Relaxed structures from a DFT study of a vacancy of C in SiC (P63mc); 4H polytype, on the C site with 4 Si at 1.89 Å

They can include metastable forms, forms that only their symmetry keeps from distorting, and reference structures, such as a clean host or a free molecule. Many lattices were held, and may come from another functional. Learned potentials proposed many of the starting structures, and made any amorphous part.

A supercell with the defect (79 C and 80 Si atoms), relaxed in r2SCAN:
159
Lattice="-6.1558 10.6622 0 7.6948 -2.6655 -10.0772 -12.3116 -5.3311 0" pbc="T T T"
Si -3.097 -5.35 -10.057
Si -0.005 -5.334 -10.073
Si -7.694 -2.665 -10.075
Si -1.55 -2.675 -10.075
Si 6.163 -0.023 -10.076
Si -7.72 2.659 -10.056
Si -4.629 2.662 -10.076
Si 1.539 2.665 -10.075
Si 3.063 5.349 -10.074
Si 1.347 7.885 -10.023
C -6.086 -5.422 -8.181
C -3.033 -5.306 -8.175
C -7.688 -2.661 -8.186
C -4.615 -2.673 -8.189
C -1.535 -2.657 -8.187
C 1.536 -2.659 -8.191
C 4.573 -2.66 -8.222
C -6.16 0.008 -8.188
C -3.082 -0.005 -8.189
C 0.008 0.007 -8.189
C 3.095 0.003 -8.188
C -9.278 0.107 -8.18
C -7.651 2.695 -8.175
C -4.608 2.667 -8.188
C -1.541 2.657 -8.191
C 1.55 2.678 -8.188
C -6.133 5.346 -8.186
C -3.078 5.329 -8.197
C -0.017 5.288 -8.223
Si 0.003 7.11 -7.785
Si -6.132 -3.585 -7.553
Si -3.069 -3.541 -7.55
Si 0.005 -3.543 -7.557
Si -7.709 -0.85 -7.553
Si -4.624 -0.893 -7.558
Si -1.535 -0.882 -7.56
Si 1.549 -0.884 -7.559
Si 4.633 -0.901 -7.562
Si -3.076 1.773 -7.56
Si 0.006 1.786 -7.559
Si 3.083 1.78 -7.557
Si -4.608 4.444 -7.558
Si -1.548 4.436 -7.566
Si 1.537 4.463 -7.562
Si -3.088 7.102 -7.565
Si -4.457 -6.294 -7.472
Si -6.141 1.782 -7.548
Si -9.219 1.956 -7.47
Si -7.655 4.467 -7.549
C -12.26 1.807 -5.778
C -7.692 -6.212 -5.665
C -9.234 -3.553 -5.66
C -6.154 -3.556 -5.663
C -3.073 -3.547 -5.66
C -10.765 -0.888 -5.666
C -7.697 -0.883 -5.663
C -4.621 -0.889 -5.666
C -1.538 -0.885 -5.666
C 1.542 -0.885 -5.663
C -6.146 1.781 -5.655
C -3.074 1.78 -5.665
C 0.003 1.781 -5.664
C -4.609 4.446 -5.663
C -7.683 4.451 -5.653
C -1.534 4.452 -5.675
C -6.149 7.113 -5.663
C -3.068 7.11 -5.673
C -9.205 1.787 -5.605
C -10.753 4.462 -5.608
Si 0.015 5.353 -5.084
Si -1.512 7.999 -5.083
Si -9.236 -5.327 -5.031
Si -6.154 -5.326 -5.029
Si -10.772 -2.668 -5.031
Si -7.695 -2.665 -5.042
Si -4.616 -2.665 -5.039
Si -1.535 -2.662 -5.042
Si -9.229 0 -5.029
Si -6.156 0.003 -5.039
Si -3.08 0 -5.046
Si 0.002 0.003 -5.042
Si -10.759 2.673 -5.033
Si -7.672 2.677 -5.014
Si -4.607 2.67 -5.036
Si -1.534 2.674 -5.046
Si -9.216 5.345 -5.017
Si -6.143 5.338 -5.034
Si -3.071 5.335 -5.04
Si -4.606 7.999 -5.043
C -7.7 -2.668 -3.151
C -4.624 -2.67 -3.153
C -12.311 0.008 -3.176
C -6.163 -0.003 -3.154
C -3.09 -0.004 -3.162
C -0.014 -0.008 -3.154
C -13.841 2.661 -3.177
C -1.539 2.668 -3.16
C -7.702 7.989 -3.159
C -4.613 7.994 -3.157
C -9.25 -5.329 -3.131
C -10.779 -2.681 -3.132
C -9.239 -0.008 -3.142
C -10.779 2.661 -3.145
C -7.688 2.668 -3.133
C -4.614 2.668 -3.148
C -12.321 5.331 -3.143
C -9.232 5.33 -3.139
C -6.15 5.332 -3.146
C -3.077 5.331 -3.149
Si -10.809 -4.463 -2.477
Si -7.705 -4.444 -2.51
Si -12.314 -1.774 -2.526
Si -9.239 -1.787 -2.51
Si -6.161 -1.78 -2.521
Si -3.084 -1.782 -2.529
Si -13.847 0.889 -2.529
Si -10.777 0.884 -2.52
Si -7.699 0.884 -2.515
Si -4.627 0.889 -2.528
Si -1.554 0.887 -2.539
Si -15.387 3.55 -2.526
Si -9.236 3.55 -2.515
Si -12.315 3.551 -2.52
Si -6.15 3.556 -2.51
Si -3.073 3.553 -2.515
Si -10.778 6.216 -2.517
Si -7.694 6.212 -2.52
Si -4.613 6.223 -2.513
Si -6.163 8.873 -2.537
C -1.597 0.89 -0.662
C -6.183 8.833 -0.661
C -12.316 -1.784 -0.626
C -9.247 -1.796 -0.616
C -6.164 -1.78 -0.627
C -13.851 0.888 -0.629
C -10.781 0.88 -0.624
C -7.707 0.882 -0.622
C -4.647 0.891 -0.639
C -9.242 3.543 -0.622
C -15.395 3.552 -0.625
C -12.319 3.551 -0.624
C -6.154 3.554 -0.618
C -3.071 3.55 -0.613
C -13.873 6.217 -0.616
C -10.783 6.213 -0.624
C -7.706 6.191 -0.633
C -4.616 6.226 -0.612
C -9.245 8.877 -0.635
C -10.861 -4.494 -0.528
Si -12.317 -0.008 -0.001
Si -6.171 -0.002 -0.003
Si -3.123 0.003 -0.028
Si -13.857 2.664 -0.001
Si -10.781 2.658 0
Si -7.697 2.662 0
Si -4.617 2.665 0.001
Si -9.245 5.317 -0.002
Si -10.782 7.991 -0.006
Si -7.714 7.956 -0.026
